Relaxed structures: P63mc CdS(10-10) on I4/mmm Ba2ZnN2(110)

4 cells of CdS(10-10) on 3 of Ba2ZnN2(110), with [0001] along [1-1-1]; the film is strained by +4.9% and −3.5% in the plane and −0.5% along its normal. The learned potential PET-MAD placed the film on the substrate, for up to three pairs of terminations. DFT then relaxed up to 6 Å on each side of the interface, with the rest of the substrate held and the rest of the film rigid, and the same atoms of each slab alone.

The interface (48 Ba, 48 Cd, 48 N, 48 S and 24 Zn atoms), relaxed in r2SCAN+rVV10:
216
Lattice="2.9315 6.4571 0 -14.6575 6.4571 0 0 0 56" pbc="T T F"
Ba 0 2.092 6.871
Ba -8.793 4.366 6.871
Ba -2.93 4.366 6.871
Zn -11.736 6.453 6.898
Zn -5.873 6.453 6.898
Zn -0.01 6.453 6.898
Ba -8.794 8.55 6.871
Ba -2.931 8.55 6.871
Ba -11.725 10.823 6.871
N -2.936 1.811 7.011
N -5.887 4.637 7.014
N -0.024 4.637 7.014
N -11.731 8.268 7.011
N -5.868 8.268 7.011
N -8.818 11.094 7.014
N -0.006 1.819 9.688
N -8.805 4.638 9.688
N -2.942 4.638 9.688
Zn -8.8 6.457 9.694
Zn -2.937 6.457 9.694
Zn 2.926 6.457 9.694
N -8.801 8.277 9.688
N -2.938 8.276 9.688
N -11.737 11.095 9.688
Ba -2.933 2.002 9.783
Ba -5.866 4.459 9.785
Ba -0.003 4.459 9.785
Ba -11.727 8.46 9.783
Ba -5.864 8.46 9.783
Ba -8.797 10.916 9.785
N -2.931 1.824 12.701
Ba 0 2.006 12.701
Ba -8.794 4.451 12.701
Ba -2.932 4.451 12.701
N -5.863 4.633 12.701
N 0 4.633 12.701
Zn -11.726 6.457 12.701
Zn -5.863 6.457 12.701
Zn 0 6.457 12.701
N -11.726 8.281 12.701
N -5.863 8.281 12.701
Ba -8.794 8.463 12.701
Ba -2.932 8.463 12.701
Ba -11.726 10.908 12.701
N -8.794 11.09 12.701
Zn 0 0 15.633
N 0 1.824 15.633
Ba -2.932 2.006 15.633
Ba -5.863 4.451 15.633
Ba 0 4.451 15.633
N -8.794 4.633 15.633
N -2.932 4.633 15.633
Zn -8.794 6.457 15.633
Zn -2.932 6.457 15.633
N -8.794 8.281 15.633
N -2.932 8.281 15.633
Ba -11.726 8.463 15.633
Ba -5.863 8.463 15.633
Ba -8.794 10.908 15.633
N -11.726 11.09 15.633
N -2.931 1.824 18.564
Ba 0 2.006 18.564
Ba -8.794 4.451 18.564
Ba -2.932 4.451 18.564
N -5.863 4.633 18.564
N 0 4.633 18.564
Zn -11.726 6.457 18.564
Zn -5.863 6.457 18.564
Zn 0 6.457 18.564
N -11.726 8.281 18.564
N -5.863 8.281 18.564
Ba -8.794 8.463 18.564
Ba -2.932 8.463 18.564
Ba -11.726 10.908 18.564
N -8.794 11.09 18.564
Zn 0 0 21.496
N 0 1.824 21.496
Ba -2.932 2.006 21.496
Ba -5.863 4.451 21.496
Ba 0 4.451 21.496
N -8.794 4.633 21.496
N -2.932 4.633 21.496
Zn -8.794 6.457 21.496
Zn -2.932 6.457 21.496
N -8.794 8.281 21.496
N -2.932 8.281 21.496
Ba -11.726 8.463 21.496
Ba -5.863 8.463 21.496
Ba -8.794 10.908 21.496
N -11.726 11.09 21.496
Ba -2.917 4.484 24.337
N -0.006 4.552 24.35
Ba 0.004 1.92 24.377
Zn 0.006 6.378 24.428
N -11.898 8.167 24.445
Ba -8.789 8.405 24.417
Ba -11.695 10.801 24.378
N -2.936 1.745 24.467
Ba -8.796 4.466 24.506
N -5.904 4.649 24.517
Zn -11.747 6.361 24.522
Zn -5.836 6.466 24.493
N -5.761 8.282 24.544
Ba -2.896 8.48 24.484
N -8.68 11.002 24.541
N -2.793 4.905 26.926
N -11.79 10.996 26.948
N -9.133 8.157 27.003
Ba -2.927 2.253 27.206
Ba -0.007 4.343 27.259
Zn 2.834 6.285 27.377
Zn -8.879 6.429 27.399
Zn -2.741 6.66 27.424
Ba -5.615 8.474 27.407
Ba -5.68 4.714 27.475
Ba -11.779 8.483 27.478
N -2.701 8.579 27.508
Ba -8.853 10.621 27.472
N -8.685 4.6 27.558
N -0.259 1.629 27.707
Cd -1.109 1.269 29.77
Cd -8.834 4.435 29.785
Cd -2.484 8.729 29.802
S -3.795 6.562 29.892
S 0.217 5.617 30.037
S -7.11 8.573 30.071
S -10.73 10.18 30.087
Cd -12.722 5.847 30.811
S -3.027 2.736 30.879
S -6.619 4.307 31.031
Cd -2.093 5.144 31.092
S -10.277 6.1 31.118
Cd 1.637 3.92 31.151
Cd -9.297 8.467 31.238
Cd -5.833 6.78 31.308
S -13.864 7.929 31.395
Cd -3.43 2.006 33.352
Cd -7.093 3.614 33.444
S -1.596 6.096 33.441
Cd -10.731 5.225 33.529
Cd -14.468 6.835 33.632
S -5.243 7.743 33.556
S -8.897 9.381 33.564
S -12.549 10.999 33.554
S -1.211 2.084 34.724
S -4.876 3.699 34.724
Cd -0.138 4.413 34.708
S -8.54 5.313 34.724
Cd -3.803 6.027 34.708
S -12.204 6.927 34.724
Cd -7.467 7.641 34.708
Cd -11.132 9.256 34.708
Cd -1.605 1.186 37.074
Cd -5.27 2.8 37.074
Cd -8.934 4.414 37.074
S 0.256 5.312 37.059
Cd -12.598 6.028 37.074
S -3.409 6.926 37.059
S -7.073 8.54 37.059
S -10.737 10.154 37.059
S -3.043 2.891 38.298
S -6.708 4.506 38.298
Cd -1.971 5.22 38.282
S -10.372 6.12 38.298
Cd -5.635 6.834 38.282
S -14.037 7.734 38.298
Cd -9.3 8.449 38.282
Cd -12.964 10.063 38.282
Cd -3.438 1.993 40.649
Cd -7.102 3.607 40.649
Cd -10.766 5.221 40.649
S -1.577 6.119 40.633
Cd -14.431 6.835 40.649
S -5.241 7.733 40.633
S -8.905 9.347 40.633
S -12.57 10.962 40.633
S -1.211 2.084 41.873
S -4.876 3.699 41.873
Cd -0.138 4.413 41.856
S -8.54 5.313 41.873
Cd -3.803 6.027 41.856
S -12.204 6.927 41.873
Cd -7.467 7.641 41.856
Cd -11.132 9.256 41.856
Cd -1.605 1.186 44.223
Cd -5.27 2.8 44.223
Cd -8.934 4.414 44.223
S 0.256 5.312 44.207
Cd -12.598 6.028 44.223
S -3.409 6.926 44.207
S -7.073 8.54 44.207
S -10.737 10.154 44.207
Cd -1.991 5.179 45.365
Cd -5.656 6.794 45.365
Cd -9.32 8.408 45.365
Cd -12.985 10.022 45.365
S -3.058 2.852 45.471
S -6.723 4.467 45.471
S -10.387 6.081 45.471
S -14.051 7.695 45.471
S -1.619 6.028 47.764
S -5.284 7.642 47.764
S -8.948 9.256 47.764
S -12.612 10.87 47.764
Cd -3.452 1.961 47.886
Cd -7.116 3.575 47.886
Cd -10.78 5.189 47.886
Cd -14.445 6.804 47.886
Cd -0.34 3.964 48.391
Cd -4.004 5.578 48.391
Cd -7.669 7.192 48.391
Cd -11.333 8.806 48.391
S -1.295 1.887 49.147
S -4.96 3.502 49.147
S -8.624 5.116 49.147
S -12.289 6.73 49.147

The strained slab of P63mc CdS(10-10) alone (48 Cd and 48 S atoms), relaxed in r2SCAN+rVV10:
96
Lattice="2.9315 6.4571 0 -14.6575 6.4571 0 0 0 33.6" pbc="T T F"
S 0.187 5.137 7.12
S -3.477 6.752 7.121
S -7.144 8.367 7.121
S -10.807 9.98 7.12
Cd 1.142 7.214 7.877
Cd -2.523 8.829 7.877
Cd -6.187 10.443 7.877
Cd -9.852 12.057 7.877
Cd -1.971 5.207 8.377
Cd -5.636 6.821 8.376
Cd -9.301 8.435 8.377
Cd -12.965 10.05 8.377
S -3.07 2.818 8.502
S -6.736 4.431 8.503
S -10.4 6.046 8.502
S -14.063 7.661 8.502
S -1.578 6.095 10.797
S -5.242 7.709 10.796
S -8.906 9.323 10.796
S -12.571 10.938 10.796
Cd -3.445 1.966 10.898
Cd -7.109 3.58 10.898
Cd -10.774 5.195 10.898
Cd -14.438 6.809 10.898
Cd -0.125 4.428 12.04
Cd -3.789 6.042 12.04
Cd -7.454 7.656 12.04
Cd -11.118 9.27 12.04
S -1.198 2.099 12.057
S -4.862 3.713 12.057
S -8.526 5.327 12.057
S -12.191 6.942 12.057
Cd -1.592 1.2 14.407
Cd -5.256 2.814 14.407
Cd -8.92 4.429 14.407
S 0.27 5.326 14.391
Cd -12.585 6.043 14.407
S -3.395 6.941 14.391
S -7.059 8.555 14.391
S -10.724 10.169 14.391
S -3.03 2.906 15.631
S -6.694 4.52 15.631
Cd -1.957 5.235 15.614
S -10.358 6.135 15.631
Cd -5.621 6.849 15.614
S -14.023 7.749 15.631
Cd -9.286 8.463 15.614
Cd -12.95 10.078 15.614
Cd -3.424 2.007 17.981
Cd -7.088 3.622 17.981
Cd -10.752 5.236 17.981
S -1.563 6.133 17.965
Cd -14.417 6.85 17.981
S -5.227 7.748 17.965
S -8.892 9.362 17.965
S -12.556 10.976 17.965
S -1.198 2.099 19.205
S -4.862 3.713 19.205
Cd -0.125 4.428 19.189
S -8.526 5.327 19.205
Cd -3.789 6.042 19.189
S -12.191 6.942 19.205
Cd -7.454 7.656 19.189
Cd -11.118 9.27 19.189
S 0.27 5.326 21.54
S -3.395 6.941 21.54
S -7.059 8.555 21.54
S -10.724 10.169 21.54
Cd -1.592 1.2 21.556
Cd -5.256 2.814 21.556
Cd -8.92 4.429 21.556
Cd -12.585 6.043 21.556
Cd -1.978 5.194 22.698
Cd -5.642 6.808 22.698
Cd -9.306 8.423 22.698
Cd -12.971 10.037 22.698
S -3.044 2.867 22.804
S -6.709 4.481 22.804
S -10.373 6.096 22.804
S -14.037 7.71 22.804
S -1.605 6.042 25.097
S -5.27 7.656 25.097
S -8.934 9.271 25.097
S -12.599 10.885 25.097
Cd -3.438 1.976 25.219
Cd -7.102 3.59 25.219
Cd -10.767 5.204 25.219
Cd -14.431 6.818 25.219
Cd -0.326 3.978 25.723
Cd -3.99 5.592 25.723
Cd -7.655 7.207 25.723
Cd -11.319 8.821 25.723
S -1.282 1.902 26.48
S -4.946 3.516 26.48
S -8.61 5.131 26.48
S -12.275 6.745 26.48
